Relaxed surfaces of TaW3C4 (P-6m2)

Miller indices refer to the conventional cell with roughly a = 5.9 Å, c = 2.9 Å. A slab's termination, or an adsorbate's site, needn't be the most stable one. Unless it was free, the lattice is the bulk crystal's, which may come from another functional.

A (10-10) slab (12 C, 3 Ta and 9 W atoms), relaxed in r2SCAN with the first 8 atoms held:
24
Lattice="2.8457 0 0 0 5.8835 0 0 0 28.4874" pbc="T T F"
W 0 0 12.55
Ta 0 2.942 12.545
C 1.423 1.44 13.412
C 1.423 4.443 13.412
W 0 1.467 15.091
W 0 4.417 15.091
C 1.423 0 15.907
C 1.423 2.942 15.942
Ta 0 0 7.448
W 0 2.942 7.557
C 1.423 1.486 8.29
C 1.423 4.398 8.29
W 0 1.466 9.985
W 0 4.418 9.985
C 1.423 0 10.848
C 1.423 2.942 10.808
Ta 0 0 17.636
W 0 2.942 17.643
C 1.423 1.503 18.498
C 1.423 4.381 18.498
W 0 1.494 20.202
W 0 4.39 20.202
C 1.423 0 20.738
C 1.423 2.942 20.811

A (10-10) slab (12 C, 3 Ta and 9 W atoms), relaxed in r2SCAN with the first 8 atoms held:
24
Lattice="2.8457 0 0 0 5.8835 0 0 0 28.5074" pbc="T T F"
W 0 1.475 12.545
W 0 4.409 12.545
C 1.423 0 13.397
C 1.423 2.942 13.361
W 0 0 15.1
Ta 0 2.942 15.095
C 1.423 1.44 15.962
C 1.423 4.443 15.962
W 0 1.566 7.54
W 0 4.317 7.54
C 1.423 0 8.008
C 1.423 2.942 8.375
Ta 0 0 9.969
W 0 2.942 10.04
C 1.423 1.483 10.862
C 1.423 4.401 10.862
W 0 1.456 17.636
W 0 4.428 17.636
C 1.423 0 18.472
C 1.423 2.942 18.453
W 0 2.942 20.174
Ta 0 0 20.271
C 1.423 1.524 20.785
C 1.423 4.36 20.785

A (11-20) slab (16 C, 4 Ta and 12 W atoms), relaxed in r2SCAN with the first 16 atoms held:
32
Lattice="2.8457 0 0 0 10.1906 0 0 0 25.2269" pbc="T T F"
W 0 0.005 10.392
C 1.423 3.361 10.392
Ta 0 5.095 10.392
C 1.423 8.492 10.392
C 1.423 0.867 11.832
W 0 2.545 11.859
C 1.423 5.962 11.893
W 0 7.641 11.867
Ta 0 0 13.334
C 1.423 3.397 13.334
W 0 5.1 13.334
C 1.423 8.457 13.334
C 1.423 0.867 14.835
W 0 2.545 14.808
C 1.423 5.962 14.774
W 0 7.641 14.801
W 0 4.959 7.547
Ta 0 10.06 7.524
C 1.423 8.579 7.647
C 1.423 3.524 7.661
C 1.423 5.975 8.817
C 1.423 0.87 8.905
W 0 2.545 8.933
W 0 7.655 8.921
W 0 -0.001 16.268
C 1.423 3.367 16.342
Ta 0 5.109 16.294
C 1.423 8.525 16.271
C 1.423 0.938 17.566
W 0 2.377 17.631
C 1.423 6.173 17.574
W 0 7.586 17.63

A (21-30) slab (24 C, 6 Ta and 18 W atoms), relaxed in r2SCAN with the first 20 atoms held:
48
Lattice="2.8457 0 0 0 15.5663 0 0 0 25.8433" pbc="T T F"
C 1.423 1.135 10.69
C 1.423 8.895 10.663
Ta 0 5.559 11.305
W 0 13.34 11.302
C 1.423 3.857 11.633
C 1.423 11.686 11.593
W 0 0.56 12.267
W 0 8.338 12.272
C 1.423 6.695 12.616
C 1.423 14.454 12.589
W 0 3.333 13.228
Ta 0 11.119 13.231
C 1.423 1.679 13.518
C 1.423 9.416 13.559
W 0 6.12 14.193
W 0 13.897 14.198
C 1.423 4.448 14.515
C 1.423 12.254 14.542
Ta 0 1.112 15.157
W 0 8.892 15.153
Ta 0 9.949 7.548
W 0 2.272 7.597
C 1.423 0.889 7.898
C 1.423 8.504 7.94
W 0 4.951 8.478
W 0 12.699 8.508
C 1.423 3.41 8.812
C 1.423 11.143 8.788
Ta 0 0.036 9.334
W 0 7.809 9.355
C 1.423 6.118 9.594
C 1.423 13.845 9.628
W 0 2.781 10.381
W 0 10.558 10.358
C 1.423 7.221 15.468
C 1.423 14.971 15.477
W 0 3.918 16.133
W 0 11.708 16.126
C 1.423 10.036 16.427
C 1.423 2.247 16.519
C 1.423 5.039 17.145
Ta 0 6.651 17.132
W 0 14.409 17.068
C 1.423 12.856 17.174
W 0 9.363 17.943
W 0 1.499 17.97
C 1.423 0.081 18.134
C 1.423 7.972 18.177

A (40-41) slab (36 C, 9 Ta and 27 W atoms), relaxed in r2SCAN with the first 24 atoms held:
72
Lattice="5.8835 0 0 2.9418 12.471 0 0 0 24.4132" pbc="T T F"
W 2.942 2.595 10.944
Ta 5.884 2.597 10.94
W 4.417 8.834 10.938
W 7.351 8.834 10.938
C 1.502 0.944 11.15
C 4.382 0.944 11.15
C 2.942 7.187 11.134
C 5.884 7.202 11.101
W 2.942 5.193 12.107
Ta 5.884 5.195 12.103
W 4.417 11.431 12.101
W 7.351 11.431 12.101
C 1.502 3.542 12.313
C 4.382 3.542 12.313
C 2.942 9.785 12.296
C 5.884 9.799 12.264
W 1.475 1.557 13.263
W 4.409 1.557 13.263
W 2.942 7.79 13.269
Ta 5.884 7.792 13.265
C 5.884 12.396 13.427
C 1.502 6.139 13.475
C 4.382 6.139 13.475
C 2.942 12.382 13.459
Ta 2.942 6.921 7.515
W 1.533 0.826 7.562
W 4.351 0.826 7.562
W 5.884 7.112 7.593
C 2.942 11.944 7.621
C 1.379 5.578 7.746
C 4.504 5.578 7.746
C 5.884 11.818 7.771
Ta 2.942 9.912 8.54
W 1.493 3.641 8.606
W 4.391 3.641 8.606
C 5.884 2.065 8.655
C 4.423 8.226 8.737
C 7.344 8.226 8.737
W 5.884 9.832 8.665
C 2.942 1.989 8.773
Ta 5.884 0.005 9.792
W 1.478 6.234 9.802
W 4.405 6.234 9.802
W 5.884 12.46 9.829
C 5.884 4.553 9.935
C 2.942 4.552 9.99
C 4.423 10.775 9.976
C 7.344 10.775 9.976
W 1.479 4.187 14.395
W 4.405 4.187 14.395
W 2.942 10.415 14.395
Ta 5.884 10.428 14.407
C 2.942 2.524 14.602
C 5.884 2.514 14.585
C 4.379 8.737 14.619
C 7.388 8.737 14.619
Ta 2.942 0.495 15.645
W 5.884 0.484 15.624
W 4.407 6.727 15.605
W 7.36 6.727 15.605
C 2.942 5.122 15.759
C 5.884 5.074 15.796
C 4.376 11.291 15.809
C 7.391 11.291 15.809
W 5.884 3.077 16.586
Ta 2.942 3.153 16.636
W 4.377 9.325 16.593
W 7.39 9.325 16.593
C 1.43 1.702 16.729
C 4.453 1.702 16.729
C 2.942 7.887 16.698
C 5.884 7.956 16.69

A (30-31) slab (32 C, 8 Ta and 24 W atoms), relaxed in r2SCAN with the first 24 atoms held:
64
Lattice="5.8835 0 0 2.9418 9.9419 0 0 0 25.8838" pbc="T T F"
C 1.502 0.777 11.142
C 4.382 0.777 11.142
W 2.942 2.441 11.13
Ta 5.884 2.444 11.126
C 5.884 6.997 11.825
C 2.942 6.979 11.856
W 4.417 8.637 11.854
W 7.351 8.637 11.854
C 1.502 3.221 12.6
C 4.382 3.221 12.6
W 2.942 4.885 12.589
Ta 5.884 4.887 12.585
W 1.475 1.139 13.312
W 4.409 1.139 13.312
C 2.942 9.423 13.314
C 5.884 9.441 13.284
W 2.942 7.328 14.047
Ta 5.884 7.331 14.043
C 4.382 5.665 14.059
C 7.385 5.665 14.059
C 2.942 1.943 14.742
C 5.884 1.924 14.773
W 1.475 3.583 14.771
W 4.409 3.583 14.771
C 2.942 9.601 7.491
W 1.504 1.054 7.562
W 4.38 1.054 7.562
C 5.884 9.517 7.583
Ta 2.942 7.408 8.2
C 4.456 5.872 8.277
C 7.311 5.872 8.277
W 5.884 7.368 8.308
C 5.884 2.191 8.749
C 2.942 2.112 8.871
W 1.489 3.797 8.911
W 4.394 3.797 8.911
C 4.424 8.233 9.698
C 7.343 8.233 9.698
Ta 2.942 9.921 9.685
W 5.884 9.913 9.705
C 5.884 4.498 10.343
C 2.942 4.495 10.39
W 4.406 6.194 10.401
W 7.361 6.194 10.401
C 4.384 8.12 15.536
C 7.383 8.12 15.536
W 2.942 9.802 15.485
Ta 5.884 9.806 15.498
C 2.942 4.394 16.212
C 5.884 4.392 16.198
W 4.407 6.054 16.198
W 7.36 6.054 16.198
C 1.429 0.559 16.98
C 4.455 0.559 16.98
Ta 2.942 2.257 17.02
W 5.884 2.252 17
C 2.942 6.897 17.627
W 4.375 8.462 17.564
W 7.392 8.462 17.564
C 5.884 6.871 17.662
C 1.43 3.339 18.235
C 4.453 3.339 18.235
W 5.884 4.731 18.247
Ta 2.942 4.791 18.299
